Relaxed structures from a DFT study of B on Al's site next to Mg on Al's site in AlN (P63mc)

They can include metastable forms and reference structures, such as a clean host or a free molecule. Learned potentials proposed many of the starting structures, and made any amorphous part.

A periodic cell (Al148BMgN150, charge +1, net moment 2 μB), relaxed in HSE06:
300
Lattice="15.5237 0 0 -7.7618 13.4439 0 0 0 14.9044" pbc="T T T"
Al 12.393 1.729 0.018
Al -0.003 1.806 0
Al 3.093 1.799 -0.001
Al 6.178 1.811 0.004
Al 9.258 1.806 0.014
Al 4.646 4.488 -0.001
Al 10.863 4.474 0.004
Al 6.22 7.147 0.002
Al -3.104 7.17 0
Al 3.092 7.166 0
Al 4.671 9.753 0.027
Al -1.548 9.865 0.004
Al 1.595 9.913 0.018
Al 7.775 9.851 -0.001
Al -6.184 12.55 0.002
Al -0.04 12.589 0.014
Al 6.308 12.588 0.027
B 2.62 12.828 0.171
N 2.883 12.675 1.614
N 0.005 1.818 1.895
N 3.097 1.799 1.896
N 6.188 1.805 1.899
N 9.272 1.83 1.898
N 12.407 1.787 1.901
N -1.562 4.483 1.894
N 1.544 4.486 1.895
N 4.648 4.485 1.896
N 7.753 4.486 1.894
N 10.859 4.483 1.899
N -3.108 7.172 1.897
N -0.006 7.178 1.894
N 3.085 7.153 1.895
N 6.216 7.154 1.897
N 9.315 7.169 1.896
N 4.643 9.74 1.888
N -4.656 9.859 1.896
N -1.558 9.864 1.899
N 1.551 9.872 1.901
N 7.761 9.86 1.897
N -6.192 12.55 1.897
N -3.114 12.553 1.894
N -0.054 12.565 1.898
N 6.305 12.619 1.888
Mg 4.578 11.697 2.216
Al 10.825 0.941 2.44
Al 1.493 11.665 2.44
Al 1.548 0.901 2.481
Al 4.643 0.901 2.486
Al 7.731 0.914 2.49
Al 13.989 0.92 2.487
Al -0.003 3.598 2.484
Al 3.096 3.59 2.482
Al 6.198 3.595 2.486
Al 9.3 3.61 2.491
Al 12.412 3.591 2.481
Al -1.557 6.277 2.481
Al 1.539 6.27 2.484
Al 4.651 6.275 2.481
Al 7.764 6.273 2.485
Al 10.866 6.277 2.485
Al 3.093 8.936 2.487
Al 6.213 8.947 2.482
Al -3.108 8.961 2.485
Al -0.008 8.966 2.481
Al 9.316 8.962 2.481
Al -4.655 11.65 2.485
Al -1.581 11.652 2.491
Al 7.777 11.657 2.482
N 10.856 0.887 4.339
N 1.555 11.665 4.339
N 1.548 0.899 4.381
N 4.652 0.898 4.384
N 7.754 0.901 4.383
N 13.974 0.911 4.384
N -0.005 3.592 4.383
N 3.099 3.588 4.381
N 6.206 3.589 4.384
N 9.312 3.589 4.385
N 12.413 3.583 4.379
N -1.554 6.275 4.381
N 1.544 6.274 4.383
N 4.653 6.276 4.381
N 7.766 6.27 4.383
N 10.868 6.273 4.383
N -3.104 8.962 4.383
N -0.001 8.968 4.379
N 3.093 8.953 4.384
N 6.218 8.953 4.383
N 9.317 8.961 4.38
N 7.775 11.649 4.383
N -4.652 11.65 4.383
N -1.557 11.651 4.385
N 4.653 11.654 4.553
Al 0.006 1.807 4.971
Al 3.101 1.797 4.968
Al 6.2 1.798 4.972
Al 9.303 1.8 4.96
Al 12.414 1.794 4.957
Al -1.557 4.484 4.97
Al 1.548 4.484 4.971
Al 4.652 4.483 4.968
Al 7.758 4.482 4.974
Al 10.866 4.484 4.972
Al -3.105 7.17 4.97
Al -0.005 7.173 4.97
Al 3.095 7.158 4.971
Al 6.214 7.157 4.967
Al 9.316 7.169 4.969
Al 4.658 9.79 4.967
Al -4.655 9.858 4.969
Al -1.555 9.858 4.972
Al 1.548 9.863 4.957
Al 7.769 9.855 4.966
Al -6.196 12.551 4.967
Al -3.107 12.551 4.974
Al -0.012 12.553 4.96
Al 3.041 12.584 4.987
Al 6.27 12.582 4.967
N -0.002 1.795 6.868
N 3.103 1.794 6.865
N 6.21 1.792 6.869
N 9.317 1.788 6.859
N 12.411 1.79 6.856
N -1.557 4.481 6.869
N 1.549 4.483 6.868
N 4.655 4.482 6.865
N 7.762 4.477 6.87
N 10.866 4.478 6.87
N -3.104 7.17 6.868
N -0.002 7.174 6.869
N 3.102 7.171 6.868
N 6.21 7.166 6.864
N 9.316 7.168 6.866
N -4.654 9.859 6.866
N -1.55 9.861 6.87
N 1.551 9.867 6.856
N 4.657 9.856 6.863
N 7.766 9.857 6.863
N -6.205 12.549 6.864
N -3.101 12.549 6.87
N 0.006 12.547 6.859
N 3.105 12.547 6.867
N 6.212 12.549 6.863
Al 6.221 8.954 7.448
Al 4.665 11.647 7.449
Al 7.775 11.646 7.448
Al 1.553 0.898 7.452
Al 4.655 0.898 7.454
Al 7.762 0.896 7.454
Al 10.867 0.907 7.461
Al 13.968 0.907 7.452
Al -0.002 3.589 7.455
Al 3.102 3.587 7.453
Al 6.206 3.586 7.454
Al 9.314 3.583 7.455
Al 12.417 3.583 7.456
Al -1.553 6.274 7.456
Al 1.548 6.274 7.455
Al 4.656 6.273 7.452
Al 7.765 6.27 7.452
Al 10.868 6.273 7.454
Al -3.103 8.962 7.454
Al 0.001 8.965 7.456
Al 3.094 8.96 7.452
Al 9.32 8.959 7.451
Al 1.543 11.646 7.461
Al -4.653 11.651 7.452
Al -1.55 11.653 7.455
N 1.55 0.897 9.348
N 3.102 3.587 9.35
N 4.655 6.275 9.348
N 7.765 6.269 9.349
N 6.215 8.958 9.342
N 9.32 8.959 9.347
N 4.666 11.647 9.342
N 7.769 11.649 9.342
N -4.651 11.651 9.349
N 4.655 0.898 9.35
N 7.764 0.895 9.356
N 10.866 0.89 9.354
N 13.965 0.898 9.351
N -0.003 3.586 9.353
N 6.207 3.586 9.35
N 9.315 3.575 9.356
N 12.418 3.574 9.358
N -1.551 6.273 9.355
N 1.55 6.276 9.353
N 10.87 6.269 9.351
N -3.099 8.962 9.351
N 0.009 8.97 9.358
N 3.1 8.968 9.351
N -1.543 11.655 9.356
N 1.558 11.655 9.354
Al 0 1.794 9.934
Al 3.102 1.795 9.935
Al 6.206 1.794 9.934
Al 9.316 1.787 9.948
Al -1.556 4.48 9.941
Al 1.55 4.483 9.936
Al 4.654 4.482 9.935
Al 7.762 4.477 9.935
Al 10.867 4.478 9.938
Al -3.104 7.17 9.938
Al 0 7.174 9.941
Al 3.103 7.17 9.934
Al 6.212 7.163 9.931
Al 9.318 7.167 9.935
Al 4.664 9.849 9.923
Al -4.653 9.858 9.935
Al -1.55 9.86 9.938
Al 7.769 9.855 9.929
Al -6.202 12.549 9.931
Al -3.101 12.55 9.935
Al 0.006 12.549 9.948
Al 3.115 12.542 9.929
Al 6.222 12.547 9.923
Al 12.412 1.786 9.954
Al 1.555 9.869 9.954
N -0.006 1.792 11.832
N 3.1 1.796 11.833
N 6.205 1.795 11.832
N -1.564 4.475 11.842
N 1.546 4.485 11.833
N 4.652 4.484 11.833
N 7.764 4.472 11.833
N 10.866 4.475 11.836
N -3.104 7.17 11.835
N 0 7.183 11.842
N 3.102 7.176 11.832
N 6.213 7.161 11.828
N 9.318 7.166 11.832
N 4.668 9.844 11.818
N -4.651 9.858 11.832
N -1.547 9.863 11.836
N 7.769 9.855 11.827
N -6.199 12.549 11.828
N 3.137 12.529 11.826
N 6.228 12.546 11.818
N -3.096 12.55 11.833
N 9.323 1.774 11.856
N 12.393 1.767 11.869
N 1.562 9.894 11.869
N 0.02 12.55 11.856
Al 10.851 0.842 12.447
Al 1.55 0.897 12.417
Al 4.651 0.899 12.417
Al 7.749 0.904 12.423
Al 13.973 0.89 12.415
Al -0.004 3.586 12.418
Al 3.099 3.588 12.419
Al 6.204 3.589 12.417
Al 9.316 3.579 12.415
Al 12.409 3.572 12.429
Al -1.553 6.274 12.421
Al 1.55 6.277 12.418
Al 4.656 6.276 12.417
Al 7.767 6.267 12.414
Al 10.87 6.27 12.419
Al -3.1 8.962 12.419
Al 0.007 8.978 12.429
Al 3.111 8.964 12.415
Al 6.223 8.95 12.407
Al 9.323 8.958 12.417
Al 4.686 11.635 12.37
Al 7.779 11.646 12.407
Al -4.649 11.65 12.414
Al -1.547 11.653 12.415
Al 1.591 11.692 12.447
N 1.543 0.897 14.317
N 4.644 0.9 14.316
N 7.728 0.916 14.321
N 13.962 0.899 14.31
N 12.393 3.533 14.328
N -0.009 3.589 14.313
N 3.095 3.591 14.317
N 6.2 3.595 14.316
N 9.317 3.571 14.314
N -1.552 6.274 14.319
N 1.545 6.28 14.313
N 4.652 6.282 14.317
N 7.772 6.263 14.312
N 10.872 6.264 14.317
N 6.236 8.937 14.304
N -3.093 8.963 14.317
N 0.032 9.011 14.328
N 3.098 8.97 14.31
N 9.326 8.956 14.316
N 4.901 11.511 14.269
N -4.643 11.648 14.312
N 7.797 11.642 14.304
N -1.539 11.656 14.314
N 10.781 0.697 14.397
N 1.682 11.825 14.397
Al -1.567 4.47 14.901
Al 1.542 4.487 14.902
Al 7.757 4.478 14.903
Al 0.003 7.188 14.901
Al 9.32 7.164 14.903
Al -4.649 9.857 14.903
Al -3.104 12.553 14.903

A periodic cell (Al148BMgN150, net moment 1 μB), relaxed in HSE06:
300
Lattice="15.5237 0 0 -7.7618 13.4439 0 0 0 14.9044" pbc="T T T"
Al 12.396 1.721 0.02
Al -0.007 1.799 0.002
Al 3.093 1.797 0.001
Al 6.182 1.809 0.007
Al 9.267 1.8 0.019
Al -1.565 4.467 -0.001
Al 1.543 4.487 0.001
Al 4.648 4.489 0.001
Al 7.76 4.478 0.002
Al 10.865 4.472 0.007
Al -3.102 7.169 0.002
Al 0.006 7.189 -0.001
Al 3.096 7.173 0.002
Al 6.221 7.154 0.003
Al 9.321 7.165 0
Al 4.675 9.766 0.025
Al -4.649 9.857 0
Al -1.544 9.865 0.007
Al 1.603 9.915 0.02
Al -6.189 12.547 0.003
Al -3.102 12.552 0.002
Al -0.03 12.586 0.019
Al 6.299 12.579 0.025
B 2.632 12.821 0.18
N 2.901 12.666 1.611
N 0.006 1.818 1.895
N 3.099 1.798 1.898
N 6.192 1.803 1.901
N 9.28 1.825 1.902
N 12.41 1.785 1.9
N -1.561 4.483 1.896
N 1.545 4.486 1.897
N 4.65 4.484 1.898
N 7.756 4.484 1.897
N 10.862 4.482 1.901
N -3.106 7.171 1.899
N -0.005 7.178 1.896
N 3.086 7.153 1.895
N 6.22 7.151 1.897
N 9.317 7.168 1.898
N 4.648 9.733 1.86
N -4.654 9.858 1.898
N -1.555 9.863 1.901
N 1.554 9.871 1.9
N 7.763 9.859 1.892
N -6.187 12.549 1.897
N -3.109 12.552 1.897
N -0.045 12.562 1.902
N 6.315 12.619 1.86
Mg 4.612 11.678 2.386
Al 1.546 0.898 2.481
Al 4.645 0.9 2.488
Al 7.738 0.91 2.495
Al 10.836 0.923 2.45
Al 13.989 0.901 2.487
Al -0.003 3.594 2.487
Al 3.097 3.59 2.484
Al 6.2 3.594 2.488
Al 9.304 3.603 2.495
Al 12.414 3.583 2.484
Al -1.555 6.276 2.483
Al 1.543 6.272 2.487
Al 4.653 6.279 2.481
Al 7.764 6.273 2.488
Al 10.867 6.276 2.487
Al 3.11 8.945 2.487
Al -3.106 8.962 2.487
Al 0 8.968 2.484
Al 6.203 8.954 2.481
Al 9.312 8.964 2.482
Al -4.655 11.65 2.488
Al -1.573 11.652 2.495
Al 1.515 11.665 2.45
Al 7.766 11.662 2.481
N 10.854 0.884 4.349
N 1.557 11.669 4.349
N 1.549 0.899 4.381
N 4.652 0.898 4.386
N 7.753 0.902 4.386
N 13.971 0.904 4.384
N -0.004 3.59 4.385
N 3.1 3.588 4.383
N 6.206 3.589 4.386
N 9.312 3.588 4.389
N 12.414 3.583 4.381
N -1.553 6.275 4.383
N 1.546 6.275 4.385
N 4.653 6.276 4.381
N 7.763 6.272 4.385
N 10.867 6.273 4.385
N -3.104 8.963 4.385
N 0 8.969 4.381
N 3.098 8.96 4.384
N 6.209 8.962 4.383
N 9.316 8.962 4.381
N -4.655 11.652 4.385
N -1.556 11.653 4.389
N 7.763 11.653 4.383
N 4.635 11.665 4.456
Al -0.004 1.795 4.969
Al 3.098 1.795 4.968
Al 6.202 1.797 4.974
Al 9.311 1.791 4.964
Al 12.412 1.784 4.955
Al -1.557 4.481 4.97
Al 1.548 4.484 4.971
Al 4.652 4.486 4.968
Al 7.758 4.483 4.975
Al 10.866 4.481 4.973
Al -3.105 7.171 4.971
Al -0.002 7.175 4.97
Al 3.101 7.173 4.969
Al 6.207 7.173 4.965
Al 9.314 7.171 4.968
Al -4.658 9.859 4.968
Al -1.553 9.86 4.973
Al 1.557 9.869 4.955
Al 4.653 9.877 4.957
Al 7.758 9.861 4.961
Al -6.213 12.549 4.965
Al 3.108 12.546 4.987
Al 6.192 12.543 4.957
Al -3.108 12.55 4.975
Al 0 12.552 4.964
N -0.001 1.797 6.868
N 3.103 1.795 6.867
N 6.208 1.794 6.872
N 9.313 1.792 6.864
N 12.41 1.79 6.858
N -1.557 4.482 6.87
N 1.549 4.484 6.869
N 4.654 4.482 6.867
N 7.761 4.479 6.872
N 10.866 4.48 6.872
N -3.104 7.17 6.869
N -0.002 7.174 6.87
N 3.101 7.17 6.868
N 6.211 7.164 6.864
N 9.316 7.168 6.867
N 4.656 9.848 6.87
N -4.654 9.859 6.867
N -1.551 9.861 6.872
N 1.55 9.868 6.858
N 7.765 9.857 6.861
N -3.102 12.55 6.872
N 0 12.549 6.864
N -6.204 12.55 6.864
N 3.089 12.557 6.885
N 6.219 12.555 6.87
Al 1.55 0.897 7.449
Al 13.968 0.899 7.447
Al 4.655 6.276 7.449
Al 3.101 8.965 7.446
Al 6.211 8.96 7.441
Al 9.316 8.962 7.448
Al 4.659 11.65 7.422
Al 7.766 11.652 7.441
Al 4.654 0.898 7.454
Al 7.762 0.897 7.455
Al 10.862 0.9 7.459
Al -0.003 3.587 7.454
Al 3.102 3.587 7.452
Al 6.206 3.587 7.454
Al 9.313 3.582 7.455
Al 12.417 3.579 7.455
Al -1.553 6.274 7.456
Al 1.55 6.276 7.454
Al 7.763 6.273 7.45
Al 10.867 6.273 7.454
Al -3.103 8.963 7.454
Al 0.004 8.968 7.455
Al -4.656 11.651 7.45
Al -1.55 11.654 7.455
Al 1.547 11.654 7.459
N 1.551 0.898 9.347
N 4.656 6.274 9.347
N 7.767 6.269 9.349
N 6.219 8.955 9.339
N 9.322 8.958 9.346
N 4.665 11.647 9.334
N 7.773 11.648 9.339
N -4.65 11.65 9.349
N 4.656 0.898 9.352
N 7.763 0.896 9.359
N 10.865 0.896 9.356
N 13.965 0.903 9.35
N -0.003 3.587 9.353
N 3.102 3.587 9.351
N 6.207 3.586 9.352
N 9.315 3.577 9.358
N 12.418 3.576 9.359
N -1.551 6.273 9.357
N 1.549 6.275 9.353
N 10.87 6.27 9.353
N -3.099 8.962 9.353
N 0.007 8.968 9.359
N 3.096 8.965 9.35
N -1.545 11.655 9.358
N 1.552 11.654 9.356
Al -0.001 1.793 9.932
Al 3.102 1.795 9.935
Al 6.207 1.794 9.936
Al 9.317 1.787 9.949
Al -1.555 4.479 9.941
Al 1.55 4.483 9.936
Al 4.654 4.483 9.935
Al 7.762 4.478 9.935
Al 10.867 4.478 9.939
Al -3.103 7.17 9.938
Al 0.001 7.174 9.941
Al 3.104 7.171 9.932
Al 6.213 7.165 9.928
Al 9.317 7.168 9.934
Al -4.653 9.858 9.934
Al -1.549 9.86 9.939
Al 4.664 9.85 9.907
Al 7.769 9.855 9.923
Al -6.203 12.548 9.928
Al -3.102 12.549 9.935
Al 0.007 12.548 9.949
Al 3.115 12.542 9.915
Al 6.221 12.547 9.907
Al 12.411 1.785 9.952
Al 1.555 9.87 9.951
N -0.003 1.793 11.83
N 3.101 1.796 11.834
N 6.206 1.795 11.834
N -1.562 4.475 11.843
N 1.547 4.485 11.834
N 4.653 4.483 11.834
N 7.765 4.472 11.835
N 10.867 4.475 11.838
N -3.103 7.169 11.836
N 0 7.182 11.843
N 3.103 7.173 11.83
N 6.215 7.158 11.825
N 9.319 7.165 11.832
N 4.669 9.84 11.802
N -4.65 9.858 11.832
N -1.546 9.862 11.838
N 7.772 9.853 11.82
N -6.196 12.55 11.825
N 3.135 12.53 11.816
N 6.232 12.547 11.802
N -3.095 12.55 11.835
N 9.323 1.775 11.858
N 12.394 1.768 11.866
N 1.561 9.893 11.866
N 0.02 12.55 11.858
Al 4.688 11.634 12.349
Al 10.853 0.839 12.447
Al 1.55 0.895 12.417
Al 4.652 0.899 12.419
Al 7.751 0.903 12.426
Al 13.973 0.887 12.41
Al -0.003 3.584 12.419
Al 3.1 3.588 12.42
Al 6.205 3.589 12.419
Al 9.317 3.578 12.418
Al 12.411 3.569 12.43
Al -1.552 6.274 12.423
Al 1.552 6.278 12.419
Al 4.657 6.277 12.417
Al 7.767 6.268 12.416
Al 10.87 6.269 12.421
Al -3.099 8.962 12.421
Al 0.01 8.978 12.43
Al 3.114 8.966 12.41
Al 6.223 8.952 12.401
Al 9.322 8.959 12.417
Al 7.778 11.646 12.401
Al -4.649 11.651 12.416
Al -1.544 11.653 12.418
Al 1.595 11.692 12.446
N 4.908 11.507 14.232
N 1.545 0.896 14.316
N 4.646 0.899 14.318
N 7.731 0.914 14.324
N 13.963 0.897 14.3
N 12.394 3.532 14.329
N -0.007 3.587 14.314
N 3.097 3.59 14.318
N 6.202 3.593 14.318
N 9.319 3.568 14.316
N -1.55 6.273 14.321
N 1.547 6.28 14.314
N 4.654 6.281 14.316
N 7.773 6.262 14.313
N 10.874 6.262 14.319
N 6.239 8.935 14.293
N -3.091 8.963 14.319
N 0.034 9.011 14.329
N 3.1 8.97 14.3
N 9.328 8.955 14.315
N -4.641 11.648 14.313
N 7.801 11.64 14.293
N -1.535 11.656 14.316
N 10.785 0.696 14.395
N 1.685 11.823 14.395
Al 7.773 9.853 14.901

A periodic cell (Al148BMgN150, charge -1), relaxed in HSE06:
300
Lattice="15.5237 0 0 -7.7618 13.4439 0 0 0 14.9044" pbc="T T T"
Al 3.102 1.797 0.005
Al 6.209 1.794 0.004
Al 9.315 1.794 0.004
Al -1.551 4.492 0.028
Al 1.549 4.493 0.007
Al 4.653 4.483 0.002
Al 7.762 4.481 0.003
Al -3.093 7.166 0.012
Al 3.094 7.167 0.013
Al 6.207 7.169 0.005
Al 9.32 7.169 0.006
Al -4.653 9.857 0.002
Al -1.544 9.852 0.015
Al 1.545 9.853 0.012
Al 4.654 9.857 0.001
Al 7.763 9.859 0.003
Al -6.209 12.549 0.002
Al -3.103 12.547 0.005
Al 0 12.546 0.003
Al 3.103 12.547 0.004
Al 6.209 12.549 0.002
N 0.01 7.179 1.849
N -0.001 1.787 1.882
N 3.102 1.8 1.904
N 6.209 1.794 1.901
N 9.314 1.793 1.901
N 12.419 1.787 1.887
N -1.549 4.505 1.936
N 1.555 4.508 1.901
N 4.656 4.485 1.898
N 7.759 4.482 1.899
N 10.86 4.486 1.886
N -3.086 7.168 1.912
N 3.088 7.167 1.917
N 6.205 7.168 1.904
N 9.321 7.168 1.906
N -1.536 9.847 1.919
N 1.54 9.848 1.915
N -4.653 9.858 1.898
N 4.654 9.856 1.898
N 7.763 9.857 1.9
N -6.208 12.546 1.898
N -3.1 12.545 1.905
N 0 12.546 1.901
N 3.1 12.541 1.901
N 6.209 12.545 1.899
Al 1.547 0.899 2.489
Al 4.654 0.899 2.489
Al 7.762 0.896 2.488
Al 10.869 0.895 2.49
Al 13.971 0.901 2.486
Al 0.012 3.579 2.502
Al 3.095 3.6 2.494
Al 6.206 3.589 2.487
Al 9.317 3.589 2.489
Al 12.411 3.584 2.503
Al -1.5 6.317 2.543
Al 1.508 6.297 2.525
Al 4.644 6.275 2.491
Al 7.764 6.274 2.489
Al 10.886 6.27 2.492
Al 0.004 8.916 2.53
Al -3.101 8.96 2.495
Al 3.102 8.962 2.492
Al 6.208 8.962 2.486
Al 9.319 8.961 2.488
Al -4.656 11.65 2.488
Al -1.547 11.642 2.492
Al 1.548 11.641 2.491
Al 4.656 11.65 2.487
Al 7.762 11.652 2.487
N 0.107 3.516 4.344
N 1.563 0.875 4.383
N 4.656 0.896 4.386
N 7.758 0.89 4.386
N 10.853 0.87 4.385
N 13.97 0.891 4.382
N 12.326 3.538 4.352
N 3.102 3.619 4.388
N 6.201 3.591 4.385
N 9.292 3.589 4.385
N 4.619 6.284 4.389
N 7.763 6.279 4.387
N 10.916 6.28 4.389
N 1.374 6.384 4.447
N -1.352 6.525 4.422
N -3.115 8.986 4.384
N 3.11 8.966 4.384
N 6.209 8.962 4.383
N 9.316 8.961 4.385
N -4.655 11.649 4.384
N -1.539 11.621 4.389
N 1.537 11.615 4.388
N 4.656 11.646 4.384
N 7.762 11.646 4.385
N 0.019 8.794 4.454
Al 0.012 1.794 4.964
Al 3.094 1.809 4.963
Al 6.207 1.795 4.969
Al 9.315 1.793 4.967
Al 12.409 1.8 4.963
Mg -1.519 4.528 4.953
Al 1.51 4.515 4.966
Al 4.649 4.491 4.973
Al 7.755 4.484 4.972
Al 10.87 4.47 4.967
Al -3.027 7.2 4.971
B -0.032 7.199 4.982
Al 3.038 7.183 4.97
Al 6.195 7.17 4.968
Al 9.339 7.165 4.967
Al -1.533 9.806 4.97
Al 1.542 9.81 4.977
Al -4.657 9.862 4.973
Al 4.657 9.856 4.971
Al 7.763 9.854 4.97
Al -6.206 12.543 4.971
Al -3.098 12.538 4.967
Al 0 12.537 4.971
Al 3.094 12.529 4.97
Al 6.208 12.55 4.969
N -0.005 7.182 6.659
N 0.002 1.785 6.871
N 3.103 1.796 6.865
N 6.208 1.794 6.868
N 9.312 1.792 6.868
N 12.415 1.787 6.87
N 1.549 4.484 6.865
N 4.657 4.484 6.87
N 7.757 4.482 6.871
N 10.86 4.481 6.871
N -3.104 7.18 6.867
N 3.1 7.176 6.863
N 6.206 7.17 6.866
N 9.317 7.169 6.866
N -4.66 9.862 6.871
N -1.555 9.859 6.864
N 1.557 9.858 6.868
N 4.659 9.859 6.869
N 7.762 9.857 6.869
N -6.208 12.544 6.871
N -3.104 12.547 6.866
N 0 12.548 6.868
N 3.101 12.542 6.869
N 6.209 12.545 6.869
N -1.553 4.482 6.995
Al 4.654 0.898 7.448
Al 10.867 0.896 7.45
Al 13.97 0.901 7.449
Al 3.096 3.593 7.445
Al -1.532 6.279 7.4
Al 1.52 6.288 7.382
Al 4.648 6.277 7.447
Al 7.763 6.275 7.449
Al 10.877 6.272 7.445
Al -0.001 8.938 7.39
Al -1.552 11.648 7.448
Al 1.55 0.898 7.451
Al 7.761 0.897 7.452
Al -0.009 3.586 7.456
Al 6.206 3.587 7.454
Al 9.315 3.587 7.452
Al 12.425 3.59 7.456
Al -3.106 8.963 7.45
Al 3.106 8.963 7.45
Al 6.209 8.962 7.453
Al 9.316 8.96 7.453
Al 1.55 11.647 7.451
Al -4.657 11.652 7.454
Al 4.656 11.652 7.453
Al 7.761 11.651 7.453
N 4.656 0.897 9.35
N 3.106 3.588 9.347
N -1.539 6.303 9.327
N 1.535 6.285 9.306
N 4.654 6.276 9.347
N 10.869 6.275 9.349
N -3.108 8.969 9.347
N 0.001 8.951 9.309
N 3.107 8.965 9.346
N -1.552 11.651 9.347
N 1.549 11.65 9.35
N 1.555 0.893 9.352
N 7.759 0.896 9.352
N 10.863 0.892 9.352
N 13.97 0.895 9.354
N 0.015 3.574 9.361
N 6.207 3.586 9.353
N 9.309 3.585 9.354
N 12.402 3.578 9.365
N 7.761 6.276 9.351
N 6.209 8.963 9.352
N 9.314 8.963 9.353
N -4.656 11.652 9.354
N 4.656 11.65 9.352
N 7.762 11.65 9.353
Al 0.001 1.793 9.938
Al 3.103 1.796 9.933
Al 6.208 1.793 9.936
Al 9.314 1.793 9.936
Al 12.416 1.793 9.938
Al -1.551 4.49 9.883
Al 1.549 4.49 9.918
Al 4.654 4.483 9.934
Al 7.76 4.482 9.936
Al 10.865 4.481 9.938
Al -3.097 7.173 9.921
Al -0.001 7.175 9.932
Al 3.093 7.169 9.915
Al 6.206 7.169 9.936
Al 9.318 7.169 9.935
Al -4.656 9.859 9.937
Al -1.548 9.853 9.917
Al 1.547 9.853 9.917
Al 4.656 9.858 9.937
Al 7.762 9.858 9.938
Al -6.209 12.548 9.936
Al -3.103 12.548 9.936
Al -0.001 12.547 9.935
Al 3.102 12.546 9.936
Al 6.209 12.549 9.935
N 0 1.792 11.838
N 3.105 1.795 11.834
N 6.208 1.793 11.836
N 9.312 1.792 11.835
N 12.417 1.791 11.838
N -1.552 4.486 11.806
N 1.554 4.488 11.822
N 4.656 4.484 11.834
N 7.76 4.483 11.836
N 10.864 4.484 11.839
N -3.104 7.172 11.825
N 0.002 7.174 11.828
N 3.102 7.17 11.818
N 6.208 7.17 11.836
N 9.314 7.17 11.835
N -4.655 9.858 11.838
N -1.55 9.858 11.821
N 1.55 9.857 11.821
N 4.655 9.857 11.837
N 7.762 9.858 11.837
N -6.209 12.547 11.836
N -3.103 12.548 11.836
N -0.001 12.547 11.836
N 3.103 12.546 11.836
N 6.209 12.545 11.834
Al 1.552 0.898 12.42
Al 4.655 0.898 12.423
Al 7.761 0.896 12.422
Al 10.866 0.896 12.421
Al 13.971 0.896 12.419
Al -0.005 3.595 12.409
Al 3.1 3.589 12.418
Al 6.207 3.587 12.421
Al 9.314 3.586 12.421
Al 12.427 3.591 12.412
Al -1.553 6.269 12.408
Al 1.553 6.275 12.413
Al 4.651 6.277 12.419
Al 7.762 6.275 12.422
Al 10.871 6.277 12.42
Al -3.099 8.96 12.419
Al 0 8.965 12.414
Al 3.099 8.96 12.417
Al 6.208 8.962 12.422
Al 9.316 8.962 12.422
Al -1.552 11.647 12.421
Al 1.551 11.647 12.42
Al -4.656 11.651 12.422
Al 4.656 11.651 12.421
Al 7.761 11.652 12.421
N 1.555 0.897 14.317
N 4.656 0.897 14.323
N 7.761 0.896 14.321
N 10.864 0.895 14.318
N 13.971 0.894 14.313
N -0.003 3.594 14.317
N 3.101 3.588 14.318
N 6.207 3.587 14.319
N 9.313 3.585 14.317
N 12.427 3.59 14.317
N -1.552 6.272 14.305
N 1.555 6.276 14.302
N 4.652 6.278 14.321
N 7.762 6.276 14.322
N 10.872 6.279 14.318
N -3.098 8.961 14.322
N 0 8.967 14.306
N 3.099 8.96 14.321
N 6.209 8.962 14.321
N 9.316 8.962 14.321
N -1.552 11.646 14.323
N 1.551 11.646 14.321
N -4.656 11.651 14.32
N 4.656 11.65 14.319
N 7.762 11.651 14.319
Al -0.002 1.797 14.898
Al 12.421 1.795 14.902
Al 10.87 4.483 14.902
Al 0.001 7.171 14.884
